Relaxed point defects in Bi2TiO5 (Cmc21)

Each is one defect in a periodic cell, named by the atoms that it adds and removes. Nearby atoms may have rearranged, and its site needn't be the most stable one. Unless it was free, the lattice is the bulk crystal's, which may come from another functional.

In in place of one Ti atom (Bi16InO40Ti7, charge +1), loosely relaxed in HSE06:
64
Lattice="-7.9694 2.7982 5.562 7.9694 -2.7982 5.562 0 11.193 0" pbc="T T T"
O 0.033 8.772 1.418
O 0.081 3.185 1.629
O 1.14 2.196 1.86
O -1.514 6.422 2.235
O 1.47 6.381 2.228
O -1.63 11.722 2.195
Ti 0.008 7.33 2.545
Bi 2.927 9.893 2.725
Bi -2.82 9.904 2.822
Bi 2.713 4.414 2.856
Bi -2.517 4.463 2.946
In 0.029 1.026 3.184
O 3.914 0.24 3.919
O -3.966 2.927 3.984
O 3.972 5.772 4.022
O -4.166 8.463 4.04
O 4.081 8.598 3.996
O -4.026 11.24 4.029
O 4.073 2.966 4.07
O -3.913 5.66 4.069
O 0.021 8.045 4.243
O 1.015 10.805 4.385
O -0.37 2.364 4.642
O 1.552 4.605 4.934
O 6.468 7.515 4.882
O -1.428 4.939 4.992
O -6.477 7.494 4.982
O -6.481 13.256 4.977
O 6.517 1.903 5.064
O -1.674 10.211 5.113
Ti -0.052 9.554 5.244
Ti -0.024 3.905 5.468
Bi -5.111 4.094 5.451
Bi -2.751 1.12 5.595
Bi 2.675 6.627 5.619
Bi -5.321 9.499 5.614
Bi 2.847 1.214 5.657
Bi 5.311 3.922 5.662
Bi -2.676 6.841 5.653
Bi 5.364 -1.764 5.757
O 3.83 -0.354 6.7
O 4.024 8.056 6.747
O 4.177 2.5 6.813
O -3.991 2.724 6.78
O 3.874 5.279 6.793
O -3.87 5.473 6.806
O -4.017 8.305 6.825
O 0.313 8.878 6.924
O -4.048 11.122 6.888
O 0.009 3.362 7.242
O -1.494 0.857 7.646
O 1.506 0.84 7.721
O 1.461 6.269 7.692
O -1.478 6.618 7.678
Ti 0.091 7.382 8.006
Ti -0.005 1.73 8.108
Bi -2.699 4.445 8.408
Bi 2.614 4.363 8.429
Bi -2.713 9.993 8.397
Bi 2.665 10.04 8.434
O 0.167 8.028 9.722
O 0.008 2.269 9.885
Ti 0.039 9.476 10.837
Ti 0.016 3.769 10.933

In in place of one Ti atom (Bi16InO40Ti7, atomic moments summing to 0.9 μB), loosely relaxed in HSE06:
64
Lattice="-7.9694 2.7982 5.562 7.9694 -2.7982 5.562 0 11.193 0" pbc="T T T"
O -0.083 3.459 1.508
O 0.012 8.846 1.48
O -1.673 0.707 1.947
O 1.778 0.863 2.183
O -1.5 6.448 2.175
O 1.484 6.402 2.172
Ti 0.011 7.336 2.531
In -0.008 1.697 2.561
Bi 2.694 4.419 2.826
Bi -2.787 9.99 2.826
Bi 2.718 10.135 2.815
Bi -2.605 4.478 2.878
O -3.992 2.978 4.014
O 4.031 2.969 4.022
O -3.867 5.811 4.003
O 3.898 5.775 3.992
O -4.095 8.568 4.015
O 4.09 8.578 3.998
O -3.95 11.367 3.997
O 4.027 0.131 4.065
O 0.048 7.963 4.257
O -0.187 2.341 4.478
O -1.48 10.361 4.845
O 6.506 2.081 4.881
O -6.45 7.538 4.948
O 6.466 7.63 4.946
O 1.478 10.422 4.882
O 1.514 4.662 4.957
O -1.46 4.868 4.977
O -6.481 13.219 4.976
Ti 0.014 9.484 5.279
Ti -0.033 3.861 5.412
Bi -2.673 1.136 5.61
Bi 2.766 1.156 5.614
Bi 5.261 3.949 5.621
Bi 2.606 6.643 5.62
Bi -2.676 6.786 5.621
Bi -5.288 9.535 5.645
Bi 5.166 -1.761 5.667
Bi -5.208 3.997 5.665
O 3.942 -0.26 6.766
O 4.119 2.547 6.775
O -3.968 2.62 6.77
O 3.862 5.356 6.794
O -3.88 5.454 6.784
O 3.923 8.126 6.771
O -4.045 8.228 6.805
O -3.893 10.972 6.777
O 0.002 8.822 7.008
O -0.064 3.291 7.18
O -1.436 0.758 7.671
O 1.439 6.361 7.724
O 1.534 0.899 7.765
O -1.515 6.464 7.76
Ti -0.011 1.725 8.149
Ti -0.001 7.345 8.096
Bi 2.667 4.394 8.449
Bi -2.645 4.488 8.421
Bi -2.702 10 8.365
Bi 2.696 10.081 8.47
O 0.033 8.038 9.807
O -0.123 2.321 9.907
Ti -0.027 3.892 10.895
Ti 0 9.512 10.888

In in place of one Ti atom (Bi16InO40Ti7, charge -1), loosely relaxed in HSE06:
64
Lattice="-7.9694 2.7982 5.562 7.9694 -2.7982 5.562 0 11.193 0" pbc="T T T"
O -0.009 3.438 1.518
O 0.022 8.835 1.5
O 1.732 0.791 2.125
O -1.749 0.792 2.156
O -1.487 6.423 2.157
O 1.494 6.409 2.191
Ti 0.006 7.32 2.543
In -0.005 1.675 2.603
Bi -2.664 4.448 2.849
Bi 2.669 4.442 2.824
Bi -2.732 10.06 2.801
Bi 2.727 10.067 2.817
O 3.946 0.177 4.012
O -3.993 2.944 4.002
O 4.031 2.974 4.008
O -3.891 5.794 3.982
O 3.92 5.756 3.988
O 4.038 8.526 4.019
O -4.071 8.557 4.014
O -3.974 11.333 4.023
O 0.016 7.95 4.274
O -0.039 2.335 4.529
O 6.461 2.002 4.913
O 1.492 4.756 4.941
O -6.485 7.594 4.913
O -1.481 10.361 4.893
O 1.468 10.406 4.886
O -1.494 4.802 4.961
O 6.493 7.566 4.979
O -6.47 13.175 4.957
Ti 0.005 9.471 5.3
Ti -0.008 3.89 5.415
Bi 5.25 -1.652 5.649
Bi -2.69 1.146 5.589
Bi 2.711 1.16 5.612
Bi -5.249 3.949 5.649
Bi 5.254 3.942 5.609
Bi 2.691 6.731 5.586
Bi -2.704 6.752 5.608
Bi -5.252 9.54 5.601
O 3.901 -0.189 6.776
O -3.984 2.598 6.764
O 4.073 2.59 6.775
O -3.915 5.427 6.779
O 3.893 5.394 6.764
O -4.063 8.204 6.786
O 3.972 8.198 6.774
O -3.888 10.984 6.766
O 0.013 8.835 7.034
O -0.016 3.331 7.191
O -1.475 0.834 7.726
O 1.495 0.864 7.744
O -1.494 6.432 7.724
O 1.473 6.397 7.713
Ti -0.001 1.755 8.147
Ti 0.002 7.329 8.09
Bi 2.683 4.44 8.407
Bi -2.694 4.451 8.41
Bi -2.709 10.051 8.406
Bi 2.717 10.061 8.417
O 0.021 7.961 9.824
O -0.005 2.327 9.908
Ti -0.01 3.893 10.902
Ti 0.014 9.457 10.886
